Relaxed structures: Fm-3m CdO(100) on P21/m Zn3Mo2O9(001)

5 cells of CdO(100) on 1 of Zn3Mo2O9(001), with [031] along [010]; the film is strained by +3.8% and −4.7% in the plane and +1.0% along its normal. The learned potential PET-MAD placed the film on the substrate, for up to three pairs of terminations. DFT then relaxed up to 6 Å on each side of the interface, with the rest of the substrate held and the rest of the film rigid, and the same atoms of each slab alone.

The interface (50 Cd, 12 Mo, 104 O and 18 Zn atoms), relaxed in r2SCAN+rVV10:
184
Lattice="7.0909 0 0 0 7.7214 0 0 0 57.6" pbc="T T F"
O 5.316 3.381 6.687
Zn 3.543 3.959 6.844
Zn 7.089 3.959 6.845
O 1.771 4.559 6.763
O 5.312 0.161 7.813
Zn 5.316 2.074 8.117
O 0.332 2.291 8.117
O 3.212 2.291 8.118
O 3.875 5.458 8.329
O 6.758 5.463 8.324
Zn 1.77 5.648 8.366
O 1.772 7.57 8.52
Mo 5.315 6.405 8.756
Mo 1.772 1.564 8.859
O 5.317 2.199 10.084
O 1.774 5.049 10.245
O 5.317 6.798 10.467
O 1.771 1.802 10.593
Mo 5.318 2.426 11.819
Mo 1.773 5.428 11.956
O 5.318 4.16 12.113
Zn 5.318 6.088 12.286
O 0.34 6.386 12.396
O 3.205 6.386 12.396
Zn 1.773 1.994 12.521
O 3.886 1.674 12.561
O 6.75 1.674 12.561
O 1.773 3.917 12.864
Zn 0 0.067 14.042
Zn 3.545 0.067 14.042
O 5.318 7.024 13.996
O 1.773 0.83 14.089
O 5.318 3.938 15.22
O 0.341 6.18 15.524
O 3.205 6.18 15.524
Zn 5.318 5.861 15.564
O 3.886 1.468 15.689
O 6.751 1.468 15.689
Zn 1.773 1.767 15.799
O 1.773 3.695 15.972
Mo 5.318 2.427 16.129
Mo 1.773 5.428 16.266
O 5.318 5.999 17.5
O 1.773 1.165 17.656
O 5.318 2.796 17.847
O 1.773 5.683 18.004
Mo 5.318 6.253 19.237
Mo 1.773 1.534 19.374
O 5.318 0.266 19.531
Zn 5.318 2.194 19.705
O 0.34 2.492 19.814
O 3.205 2.492 19.814
Zn 1.773 5.821 19.94
O 3.886 5.502 19.98
O 6.75 5.502 19.98
O 1.773 0.023 20.283
O 5.318 3.13 21.415
Zn 0 3.894 21.461
Zn 3.545 3.894 21.461
O 1.773 4.658 21.507
O 5.318 0.044 22.639
O 0.318 2.246 22.883
Zn 5.292 1.967 22.977
O 3.181 2.29 22.981
O 6.762 5.305 23.069
O 3.924 5.305 23.164
Zn 1.802 5.584 23.194
O 1.783 7.497 23.275
Mo 1.733 1.489 23.637
Mo 5.361 6.264 23.567
O 5.291 2.398 24.882
O 1.78 4.877 24.989
O 5.485 6.635 25.287
O 1.609 1.621 25.38
Mo 5.143 2.389 26.626
Mo 1.94 5.181 26.703
O 3.31 6.236 27.027
O 3.771 1.396 27.118
O 5.08 4.081 27.215
Zn 5.435 6.188 27.185
Zn 1.638 1.525 27.306
O 6.6 1.621 27.31
O 0.467 6.024 27.256
O 2.022 3.572 27.473
O 5.549 6.766 29.091
O 1.492 0.892 29.182
Cd 3.551 0.007 29.431
Cd 6.426 1.625 29.613
Cd 4.891 4.546 29.614
Cd 0.623 6.164 29.586
Cd 2.152 3.195 29.727
O 4.28 2.293 29.781
O 7.06 3.879 29.813
O 2.772 5.477 29.757
O 3.532 0.02 31.94
O 6.405 1.445 31.936
O 0.65 6.294 31.934
Cd 1.44 0.79 31.967
Cd 4.269 2.316 32.005
O 2.099 3.057 32.039
Cd 7.063 3.89 32.017
O 4.939 4.699 32.021
Cd 2.794 5.452 31.99
Cd 5.616 6.951 31.976
Cd 3.526 0.017 34.336
O 1.399 0.789 34.336
Cd 6.362 1.562 34.336
O 4.235 2.334 34.336
Cd 2.108 3.106 34.336
O 7.072 3.878 34.336
Cd 4.944 4.65 34.336
O 2.817 5.422 34.336
Cd 0.69 6.194 34.336
O 5.653 6.967 34.336
O 3.526 0.017 36.711
Cd 1.399 0.789 36.711
O 6.362 1.562 36.711
Cd 4.235 2.334 36.711
O 2.108 3.106 36.711
Cd 7.072 3.878 36.711
O 4.944 4.65 36.711
Cd 2.817 5.422 36.711
O 0.69 6.194 36.711
Cd 5.653 6.967 36.711
Cd 3.526 0.017 39.087
O 1.399 0.789 39.087
Cd 6.362 1.562 39.087
O 4.235 2.334 39.087
Cd 2.108 3.106 39.087
O 7.072 3.878 39.087
Cd 4.944 4.65 39.087
O 2.817 5.422 39.087
Cd 0.69 6.194 39.087
O 5.653 6.967 39.087
O 3.526 0.017 41.463
Cd 1.399 0.789 41.463
O 6.362 1.562 41.463
Cd 4.235 2.334 41.463
O 2.108 3.106 41.463
Cd 7.072 3.878 41.463
O 4.944 4.65 41.463
Cd 2.817 5.422 41.463
O 0.69 6.194 41.463
Cd 5.653 6.967 41.463
Cd 3.526 0.017 43.838
O 1.399 0.789 43.838
Cd 6.362 1.562 43.838
O 4.235 2.334 43.838
Cd 2.108 3.106 43.838
O 7.072 3.878 43.838
Cd 4.944 4.65 43.838
O 2.817 5.422 43.838
Cd 0.69 6.194 43.838
O 5.653 6.967 43.838
O 3.526 0.017 46.214
Cd 1.399 0.789 46.214
O 6.362 1.562 46.214
Cd 4.235 2.334 46.214
O 2.108 3.106 46.214
Cd 7.072 3.878 46.214
O 4.944 4.65 46.214
Cd 2.817 5.422 46.214
O 0.69 6.194 46.214
Cd 5.653 6.967 46.214
Cd 3.526 0.015 48.569
O 1.4 0.788 48.558
Cd 6.363 1.56 48.569
O 4.237 2.332 48.558
Cd 2.108 3.104 48.569
O 7.073 3.877 48.558
Cd 4.944 4.648 48.569
O 2.818 5.421 48.558
Cd 0.69 6.193 48.569
O 5.655 6.965 48.558
O 3.524 0.018 50.91
Cd 1.399 0.789 50.909
O 6.36 1.562 50.91
Cd 4.235 2.333 50.909
O 2.106 3.107 50.91
Cd 7.071 3.878 50.909
O 4.942 4.651 50.91
Cd 2.817 5.422 50.909
O 0.687 6.195 50.91
Cd 5.653 6.966 50.909

The strained slab of Fm-3m CdO(100) alone (50 Cd and 50 O atoms), relaxed in r2SCAN+rVV10:
100
Lattice="7.0909 0 0 0 7.7214 0 0 0 34.56" pbc="T T F"
Cd 3.525 0.014 6.649
O 1.398 0.786 6.635
Cd 6.362 1.558 6.649
O 4.234 2.331 6.635
Cd 2.107 3.102 6.65
O 7.071 3.875 6.635
Cd 4.943 4.647 6.65
O 2.816 5.419 6.635
Cd 0.689 6.191 6.65
O 5.653 6.964 6.635
O 3.525 0.014 8.989
Cd 1.398 0.786 8.988
O 6.362 1.558 8.989
Cd 4.234 2.33 8.988
O 2.107 3.103 8.989
Cd 7.071 3.875 8.988
O 4.944 4.647 8.989
Cd 2.816 5.419 8.988
O 0.689 6.191 8.989
Cd 5.652 6.963 8.988
Cd 3.526 0.015 11.34
O 1.399 0.787 11.34
Cd 6.362 1.559 11.34
O 4.235 2.331 11.34
Cd 2.108 3.103 11.34
O 7.071 3.875 11.34
Cd 4.944 4.647 11.34
O 2.817 5.42 11.34
Cd 0.689 6.192 11.34
O 5.653 6.964 11.34
O 3.526 0.015 13.716
Cd 1.399 0.787 13.716
O 6.362 1.559 13.716
Cd 4.235 2.331 13.716
O 2.108 3.103 13.716
Cd 7.071 3.875 13.716
O 4.944 4.647 13.716
Cd 2.817 5.42 13.716
O 0.689 6.192 13.716
Cd 5.653 6.964 13.716
Cd 3.526 0.015 16.092
O 1.399 0.787 16.092
Cd 6.362 1.559 16.092
O 4.235 2.331 16.092
Cd 2.108 3.103 16.092
O 7.071 3.875 16.092
Cd 4.944 4.647 16.092
O 2.817 5.42 16.092
Cd 0.689 6.192 16.092
O 5.653 6.964 16.092
O 3.526 0.015 18.467
Cd 1.399 0.787 18.467
O 6.362 1.559 18.467
Cd 4.235 2.331 18.467
O 2.108 3.103 18.467
Cd 7.071 3.875 18.467
O 4.944 4.647 18.467
Cd 2.817 5.42 18.467
O 0.689 6.192 18.467
Cd 5.653 6.964 18.467
Cd 3.526 0.015 20.843
O 1.399 0.787 20.843
Cd 6.362 1.559 20.843
O 4.235 2.331 20.843
Cd 2.108 3.103 20.843
O 7.071 3.875 20.843
Cd 4.944 4.647 20.843
O 2.817 5.42 20.843
Cd 0.689 6.192 20.843
O 5.653 6.964 20.843
O 3.526 0.015 23.219
Cd 1.399 0.787 23.219
O 6.362 1.559 23.219
Cd 4.235 2.331 23.219
O 2.108 3.103 23.219
Cd 7.071 3.875 23.219
O 4.944 4.647 23.219
Cd 2.817 5.42 23.219
O 0.689 6.192 23.219
Cd 5.653 6.964 23.219
Cd 3.526 0.013 25.574
O 1.4 0.785 25.563
Cd 6.362 1.557 25.574
O 4.236 2.33 25.563
Cd 2.108 3.101 25.574
O 7.072 3.874 25.563
Cd 4.944 4.646 25.574
O 2.818 5.418 25.563
Cd 0.69 6.19 25.574
O 5.654 6.963 25.563
O 3.523 0.015 27.915
Cd 1.398 0.786 27.913
O 6.36 1.56 27.915
Cd 4.235 2.331 27.913
O 2.105 3.104 27.915
Cd 7.071 3.875 27.913
O 4.942 4.648 27.915
Cd 2.817 5.419 27.913
O 0.687 6.192 27.915
Cd 5.653 6.963 27.913

The interface (50 Cd, 12 Mo, 104 O and 18 Zn atoms), relaxed in r2SCAN+rVV10:
184
Lattice="7.0909 0 0 0 7.7214 0 0 0 57.6" pbc="T T F"
O 5.319 0.203 6.611
O 0.253 2.396 6.964
O 3.292 2.394 6.957
O 3.792 5.528 6.962
O 6.844 5.529 6.965
Zn 5.316 2.044 7.143
O 1.771 7.71 7.191
Zn 1.771 5.798 7.304
Mo 5.317 6.35 7.406
Mo 1.773 1.704 7.598
O 5.31 2.271 9.035
O 1.778 5.024 9.062
O 5.315 6.626 9.147
O 1.776 1.819 9.358
Mo 5.319 2.496 10.764
Mo 1.774 5.426 10.774
Zn 5.318 6.159 11.042
O 5.325 4.222 11.062
O 0.344 6.393 11.187
O 3.205 6.393 11.189
Zn 1.773 1.985 11.306
O 3.878 1.727 11.46
O 6.761 1.722 11.451
O 1.773 3.917 11.674
O 5.318 7.024 12.806
Zn 0 0.067 12.852
Zn 3.545 0.067 12.852
O 1.773 0.83 12.899
O 5.318 3.938 14.031
O 0.341 6.18 14.334
O 3.205 6.18 14.334
Zn 5.318 5.861 14.373
O 3.886 1.468 14.499
O 6.751 1.468 14.499
Zn 1.773 1.767 14.608
O 1.773 3.695 14.782
Mo 5.318 2.427 14.939
Mo 1.773 5.428 15.076
O 5.318 5.999 16.309
O 1.773 1.165 16.466
O 5.318 2.796 16.657
O 1.773 5.683 16.814
Mo 5.318 6.253 18.047
Mo 1.773 1.534 18.184
O 5.318 0.266 18.341
Zn 5.318 2.194 18.515
O 0.34 2.492 18.624
O 3.205 2.492 18.624
Zn 1.773 5.821 18.75
O 3.886 5.502 18.789
O 6.75 5.502 18.789
O 1.773 0.023 19.093
O 5.318 3.13 20.225
Zn 0 3.894 20.271
Zn 3.545 3.894 20.271
O 1.773 4.658 20.317
O 5.318 0.044 21.449
Zn 5.318 1.967 21.792
O 0.341 2.286 21.752
O 3.205 2.286 21.752
O 3.886 5.296 21.917
O 6.751 5.296 21.917
Zn 1.773 5.594 22.027
O 1.773 7.522 22.201
Mo 5.318 6.254 22.358
Mo 1.773 1.534 22.494
O 5.222 2.087 23.727
O 1.882 4.864 23.861
O 5.281 6.677 24.055
O 1.803 1.788 24.232
Mo 5.243 2.424 25.443
Mo 1.794 5.287 25.568
O 5.166 4.151 25.696
O 0.352 6.236 25.841
Zn 5.391 6.058 25.885
O 3.209 6.253 26.066
O 6.75 1.825 26.162
Zn 1.831 1.931 26.185
O 3.903 1.649 26.326
O 1.732 3.837 26.593
O 5.369 7.043 27.502
Zn 6.878 0.441 27.62
O 1.695 0.598 27.562
Zn 3.493 7.578 27.608
O 6.459 1.307 29.473
Cd 0.127 3.509 29.619
Cd 5.744 6.403 29.642
Cd 4.344 2.001 29.68
O 5.035 4.212 29.712
Cd 2.908 4.983 29.674
O 0.811 5.741 29.733
O 3.608 7.314 29.651
Cd 1.521 0.461 29.813
O 2.259 2.761 29.806
Cd 6.465 1.167 32.019
O 4.354 1.893 32.035
O 0.073 3.449 32.042
Cd 5.06 4.245 32.038
Cd 0.797 5.778 32.036
O 5.777 6.603 31.996
Cd 3.645 7.334 32.037
O 1.493 0.396 32.062
Cd 2.228 2.739 32.074
O 2.952 5.06 32.065
Cd 1.512 0.392 34.394
O 6.475 1.164 34.394
Cd 4.348 1.936 34.394
O 2.221 2.708 34.394
Cd 0.094 3.481 34.394
O 5.057 4.253 34.394
Cd 2.93 5.025 34.394
O 0.803 5.797 34.394
Cd 5.766 6.569 34.394
O 3.639 7.341 34.394
O 1.512 0.392 36.769
Cd 6.475 1.164 36.769
O 4.348 1.936 36.769
Cd 2.221 2.708 36.769
O 0.094 3.481 36.769
Cd 5.057 4.253 36.769
O 2.93 5.025 36.769
Cd 0.803 5.797 36.769
O 5.766 6.569 36.769
Cd 3.639 7.341 36.769
Cd 1.512 0.392 39.145
O 6.475 1.164 39.145
Cd 4.348 1.936 39.145
O 2.221 2.708 39.145
Cd 0.094 3.481 39.145
O 5.057 4.253 39.145
Cd 2.93 5.025 39.145
O 0.803 5.797 39.145
Cd 5.766 6.569 39.145
O 3.639 7.341 39.145
O 1.512 0.392 41.521
Cd 6.475 1.164 41.521
O 4.348 1.936 41.521
Cd 2.221 2.708 41.521
O 0.094 3.481 41.521
Cd 5.057 4.253 41.521
O 2.93 5.025 41.521
Cd 0.803 5.797 41.521
O 5.766 6.569 41.521
Cd 3.639 7.341 41.521
Cd 1.512 0.392 43.897
O 6.475 1.164 43.897
Cd 4.348 1.936 43.897
O 2.221 2.708 43.897
Cd 0.094 3.481 43.897
O 5.057 4.253 43.897
Cd 2.93 5.025 43.897
O 0.803 5.797 43.897
Cd 5.766 6.569 43.897
O 3.639 7.341 43.897
O 1.512 0.392 46.272
Cd 6.475 1.164 46.272
O 4.348 1.936 46.272
Cd 2.221 2.708 46.272
O 0.094 3.481 46.272
Cd 5.057 4.253 46.272
O 2.93 5.025 46.272
Cd 0.803 5.797 46.272
O 5.766 6.569 46.272
Cd 3.639 7.341 46.272
Cd 1.512 0.39 48.627
O 6.477 1.163 48.616
Cd 4.348 1.934 48.627
O 2.222 2.707 48.616
Cd 0.094 3.479 48.627
O 5.058 4.251 48.616
Cd 2.93 5.023 48.627
O 0.804 5.795 48.616
Cd 5.766 6.567 48.627
O 3.64 7.34 48.616
O 1.509 0.393 50.968
Cd 6.475 1.164 50.967
O 4.346 1.937 50.968
Cd 2.221 2.708 50.967
O 0.091 3.481 50.968
Cd 5.057 4.252 50.967
O 2.928 5.025 50.968
Cd 0.802 5.796 50.967
O 5.764 6.57 50.968
Cd 3.639 7.341 50.967

The interface (50 Cd, 12 Mo, 104 O and 18 Zn atoms), relaxed in r2SCAN+rVV10:
184
Lattice="7.0909 0 0 0 7.7214 0 0 0 60.48" pbc="T T F"
O 1.774 5.267 7.211
O 5.31 1.805 7.273
O 5.32 4.227 8.715
Mo 5.317 2.444 8.83
Mo 1.773 5.644 8.85
O 0.24 6.542 9.256
O 3.308 6.542 9.257
Zn 5.317 5.953 9.426
O 6.835 1.854 9.647
O 3.802 1.856 9.653
O 1.773 4.128 9.787
Zn 1.772 2.271 9.891
Zn 3.556 0.105 10.958
Zn 7.076 0.112 10.956
O 5.318 7.033 11.021
O 1.774 0.823 11.15
O 5.316 3.938 12.219
O 0.345 6.164 12.526
O 3.201 6.163 12.524
Zn 5.317 5.869 12.586
O 3.889 1.473 12.711
O 6.748 1.477 12.706
Zn 1.773 1.754 12.851
O 1.773 3.695 12.984
Mo 5.318 2.427 13.141
Mo 1.773 5.428 13.278
O 5.318 5.999 14.511
O 1.773 1.165 14.668
O 5.318 2.796 14.859
O 1.773 5.683 15.015
Mo 5.318 6.253 16.249
Mo 1.773 1.534 16.386
O 5.318 0.266 16.543
Zn 5.318 2.194 16.716
O 0.34 2.492 16.826
O 3.205 2.492 16.826
O 3.886 5.502 16.991
O 6.75 5.502 16.991
Zn 1.773 5.821 16.951
O 1.773 0.023 17.294
O 5.318 3.13 18.426
Zn 0 3.894 18.472
Zn 3.545 3.894 18.472
O 1.773 4.658 18.519
O 5.318 0.044 19.651
Zn 5.318 1.967 19.994
O 0.341 2.286 19.954
O 3.205 2.286 19.954
O 3.886 5.296 20.119
O 6.751 5.296 20.119
Zn 1.773 5.594 20.229
O 1.773 7.522 20.402
Mo 5.318 6.254 20.559
Mo 1.773 1.534 20.696
O 5.318 2.105 21.93
O 1.773 4.992 22.086
O 5.318 6.623 22.277
O 1.773 1.789 22.434
Mo 5.318 2.359 23.667
Mo 1.773 5.361 23.804
O 5.318 4.102 23.931
Zn 5.317 6.039 24.084
O 0.347 6.326 24.23
O 3.197 6.323 24.239
O 3.887 1.62 24.419
O 6.749 1.619 24.419
Zn 1.772 1.922 24.368
O 1.771 3.856 24.738
O 5.317 6.97 25.791
O 1.772 0.741 25.943
Zn 0.013 7.668 25.967
Zn 3.534 7.676 25.974
O 5.321 3.578 26.842
Zn 5.316 5.46 26.986
O 0.263 5.87 27.226
O 3.296 5.891 27.276
Zn 1.767 1.749 27.59
O 3.797 1.259 27.722
O 6.836 1.25 27.726
Mo 5.319 2.221 28
Mo 1.769 5.287 28.063
O 1.777 3.517 28.193
O 5.319 2.929 29.538
O 1.722 5.918 29.634
O 0.521 2.913 31.942
Cd 5.483 3.688 31.945
O 6.178 6.012 31.929
Cd 6.896 0.599 31.981
O 4.763 1.32 31.966
Cd 2.651 2.153 31.986
O 3.355 4.457 31.963
Cd 1.219 5.233 31.957
Cd 4.043 6.773 31.981
O 1.938 7.615 32.003
O 6.89 0.6 34.321
Cd 4.766 1.37 34.313
O 2.643 2.158 34.325
Cd 0.512 2.918 34.303
O 5.481 3.685 34.301
Cd 3.351 4.461 34.31
O 1.218 5.237 34.301
Cd 6.184 6.002 34.3
O 4.059 6.767 34.321
Cd 1.931 7.554 34.322
Cd 6.894 0.601 36.664
O 4.767 1.373 36.664
Cd 2.64 2.145 36.664
O 0.512 2.917 36.664
Cd 5.476 3.689 36.664
O 3.349 4.461 36.664
Cd 1.222 5.234 36.664
O 6.185 6.006 36.664
Cd 4.058 6.778 36.664
O 1.931 7.55 36.664
O 6.894 0.601 39.04
Cd 4.767 1.373 39.04
O 2.64 2.145 39.04
Cd 0.512 2.917 39.04
O 5.476 3.689 39.04
Cd 3.349 4.461 39.04
O 1.222 5.234 39.04
Cd 6.185 6.006 39.04
O 4.058 6.778 39.04
Cd 1.931 7.55 39.04
Cd 6.894 0.601 41.416
O 4.767 1.373 41.416
Cd 2.64 2.145 41.416
O 0.512 2.917 41.416
Cd 5.476 3.689 41.416
O 3.349 4.461 41.416
Cd 1.222 5.234 41.416
O 6.185 6.006 41.416
Cd 4.058 6.778 41.416
O 1.931 7.55 41.416
O 6.894 0.601 43.791
Cd 4.767 1.373 43.791
O 2.64 2.145 43.791
Cd 0.512 2.917 43.791
O 5.476 3.689 43.791
Cd 3.349 4.461 43.791
O 1.222 5.234 43.791
Cd 6.185 6.006 43.791
O 4.058 6.778 43.791
Cd 1.931 7.55 43.791
Cd 6.894 0.601 46.167
O 4.767 1.373 46.167
Cd 2.64 2.145 46.167
O 0.512 2.917 46.167
Cd 5.476 3.689 46.167
O 3.349 4.461 46.167
Cd 1.222 5.234 46.167
O 6.185 6.006 46.167
Cd 4.058 6.778 46.167
O 1.931 7.55 46.167
O 6.894 0.601 48.543
Cd 4.767 1.373 48.543
O 2.64 2.145 48.543
Cd 0.512 2.917 48.543
O 5.476 3.689 48.543
Cd 3.349 4.461 48.543
O 1.222 5.234 48.543
Cd 6.185 6.006 48.543
O 4.058 6.778 48.543
Cd 1.931 7.55 48.543
Cd 6.895 0.599 50.898
O 4.768 1.371 50.887
Cd 2.64 2.143 50.898
O 0.514 2.916 50.887
Cd 5.476 3.687 50.898
O 3.35 4.46 50.887
Cd 1.222 5.232 50.898
O 6.186 6.004 50.887
Cd 4.058 6.776 50.898
O 1.932 7.548 50.887
O 6.892 0.601 53.239
Cd 4.767 1.372 53.237
O 2.637 2.146 53.239
Cd 0.512 2.917 53.237
O 5.474 3.69 53.239
Cd 3.349 4.461 53.237
O 1.219 5.234 53.239
Cd 6.185 6.005 53.237
O 4.056 6.778 53.239
Cd 1.931 7.55 53.237
